Relaxed point defects in NiCo3Si4 (P1)

Each is one defect in a periodic cell, named by the atoms that it adds and removes. Nearby atoms may have rearranged, and its site needn't be the most stable one. Unless it was free, the lattice is the bulk crystal's, which may come from another functional.

Sb in place of one Co atom (Co23Ni8SbSi32), relaxed in r2SCAN:
64
Lattice="4.3459 -6.8229 4.7114 4.308 8.6286 -0.1395 0.0148 3.6423 9.1027" pbc="T T T"
Ni 0.622 0.627 0.682
Si 1.521 2.752 0.697
Si 2.781 4.926 1.248
Co 3.712 7.077 1.407
Si 2.808 0.649 1.545
Co 3.704 2.747 1.539
Si 5.147 5.828 2.763
Co 5.862 3.689 2.934
Co 1.565 3.815 2.886
Co 1.53 -0.571 2.956
Si 4.971 1.487 3.009
Si 0.682 1.621 2.954
Sb 2.763 5.996 3.727
Si 3.811 8.352 3.714
Si 3.668 -0.572 3.824
Si 3.745 3.592 3.756
Co 2.774 1.537 3.878
Co 7.111 1.53 3.894
Si 3.67 -4.899 3.955
Co 2.791 -2.777 3.978
Ni 0.621 2.444 5.22
Ni 4.902 6.833 5.159
Ni 4.918 -1.867 5.273
Si 5.885 0.249 5.318
Ni 4.975 2.43 5.261
Si 5.824 4.596 5.267
Si 1.574 0.282 5.357
Si 1.501 4.507 5.455
Co 3.71 8.929 6.044
Co 3.725 0.316 6.113
Si 2.817 2.467 6.124
Si 7.134 2.486 6.098
Co 3.704 -4.029 6.24
Si 2.751 -1.827 6.155
Co 3.719 4.559 6.177
Si 2.8 6.832 6.244
Si 4.726 -1.031 7.513
Co 5.904 1.209 7.543
Co 5.862 5.538 7.501
Si 4.982 7.649 7.483
Co 1.557 1.224 7.559
Si 0.652 3.323 7.611
Si 4.984 3.326 7.59
Co 1.515 5.515 7.562
Si 3.68 9.88 8.222
Si 3.71 1.226 8.416
Si 3.704 5.539 8.357
Co 2.786 7.65 8.354
Si 3.696 -3.063 8.498
Co 2.826 3.345 8.467
Co 7.095 3.412 8.471
Co 2.775 -0.969 8.57
Ni 4.973 8.567 9.668
Si 1.58 2.076 9.846
Ni 4.965 4.231 9.808
Si 5.872 6.356 9.825
Ni 4.961 -0.079 9.899
Si 5.892 2.036 9.908
Si 2.84 -0.053 10.731
Si 7.131 4.277 10.696
Co 3.724 2.068 10.752
Co 3.711 -2.262 10.872
Co 5.864 3.021 12.113
Si 4.962 0.817 12.206

Sb in place of one Ni atom (Co24Ni7SbSi32), relaxed in r2SCAN:
64
Lattice="4.3459 -6.8229 4.7114 4.308 8.6286 -0.1395 0.0148 3.6423 9.1027" pbc="T T T"
Sb 0.68 0.536 0.666
Si 1.626 2.914 0.77
Si 2.81 5.014 1.52
Co 3.755 7.127 1.456
Co 3.75 2.782 1.571
Si 3.002 0.671 1.744
Co 1.518 3.74 2.94
Co 5.821 3.743 2.909
Co 1.529 -0.571 3.029
Si 5.002 1.543 3.044
Si 4.948 5.853 2.958
Si 0.625 1.569 3.19
Si 3.664 8.065 3.71
Si 3.627 -4.805 3.771
Si 3.672 3.767 3.771
Co 2.781 5.87 3.822
Si 3.695 -0.578 3.881
Co 2.802 1.546 3.936
Co 7.154 1.56 3.915
Co 2.782 -2.748 3.985
Ni 0.626 2.473 5.217
Ni 4.935 2.457 5.198
Si 1.561 4.596 5.243
Ni 4.942 6.767 5.165
Ni 4.968 -1.849 5.321
Si 1.565 0.242 5.339
Si 5.896 0.263 5.327
Si 5.868 4.584 5.257
Si 2.805 6.8 6.036
Co 3.707 8.909 6.02
Si 2.829 2.477 6.116
Co 3.721 4.596 6.088
Si 2.82 -1.853 6.197
Co 3.737 0.255 6.173
Si 6.938 2.545 6.222
Co 3.754 -4.085 6.3
Si 0.661 3.263 7.338
Co 1.513 5.557 7.438
Co 1.548 1.182 7.513
Co 5.834 5.545 7.476
Si 4.948 7.64 7.48
Si 4.978 -0.981 7.649
Co 5.866 1.195 7.585
Si 4.929 3.341 7.583
Si 3.686 9.887 8.224
Si 3.652 5.557 8.313
Co 2.783 7.703 8.343
Si 3.721 1.221 8.353
Co 2.758 3.287 8.415
Si 3.674 -3.054 8.469
Co 2.797 -0.949 8.507
Co 7.094 3.36 8.47
Ni 4.914 8.533 9.701
Ni 4.974 -0.047 9.845
Si 1.7 1.809 9.821
Ni 4.961 4.269 9.751
Si 5.873 6.383 9.785
Si 5.887 2.072 9.897
Si 2.853 -0.057 10.736
Si 7.116 4.295 10.662
Co 3.729 -2.225 10.762
Co 3.749 2.091 10.751
Co 5.875 3.06 12.105
Si 4.992 0.861 12.205

Sb in place of one Si atom (Co24Ni8SbSi31), relaxed in r2SCAN:
64
Lattice="4.3459 -6.8229 4.7114 4.308 8.6286 -0.1395 0.0148 3.6423 9.1027" pbc="T T T"
Ni 0.621 0.632 0.66
Si 1.532 2.755 0.669
Si 2.764 4.994 1.379
Co 3.726 2.737 1.46
Co 3.696 7.077 1.473
Si 2.808 0.656 1.553
Co 1.459 3.763 2.818
Co 5.925 3.736 2.85
Si 5.011 5.903 2.903
Co 1.537 -0.583 2.962
Si 0.644 1.524 3.019
Si 4.986 1.459 2.978
Si 3.676 8.074 3.695
Si 3.685 -0.592 3.829
Sb 3.676 3.744 3.777
Co 2.725 5.954 3.824
Si 3.687 -4.894 3.929
Co 2.762 1.459 3.925
Co 7.093 1.529 3.912
Co 2.789 -2.78 3.994
Ni 0.643 2.466 5.216
Ni 4.937 6.753 5.154
Ni 4.937 -1.865 5.28
Si 5.866 0.251 5.341
Ni 4.99 2.391 5.338
Si 1.516 4.621 5.302
Si 5.916 4.569 5.33
Si 1.543 0.244 5.355
Si 2.803 6.794 6.043
Co 3.711 8.891 6.041
Si 7.158 2.46 6.137
Si 2.813 -1.846 6.19
Co 3.708 0.257 6.206
Si 2.793 2.454 6.175
Co 3.725 4.572 6.188
Co 3.742 -4.069 6.27
Co 5.864 5.547 7.494
Co 1.522 5.558 7.471
Si 4.964 7.65 7.497
Si 4.961 -0.963 7.646
Co 1.525 1.223 7.57
Co 5.862 1.235 7.557
Si 0.639 3.345 7.571
Si 4.984 3.329 7.609
Si 3.667 9.886 8.238
Si 3.679 5.564 8.326
Co 2.784 7.681 8.344
Si 3.686 1.247 8.402
Si 3.699 -3.066 8.477
Co 2.803 -0.947 8.519
Co 2.792 3.361 8.454
Co 7.132 3.356 8.477
Ni 4.953 8.596 9.689
Ni 4.974 4.258 9.775
Si 5.9 6.385 9.793
Ni 4.959 -0.034 9.861
Si 1.562 2.09 9.871
Si 5.895 2.07 9.887
Si 2.836 -0.006 10.703
Co 3.735 2.085 10.725
Si 7.156 4.283 10.673
Co 3.742 -2.244 10.811
Co 5.881 3.022 12.086
Si 4.971 0.835 12.191
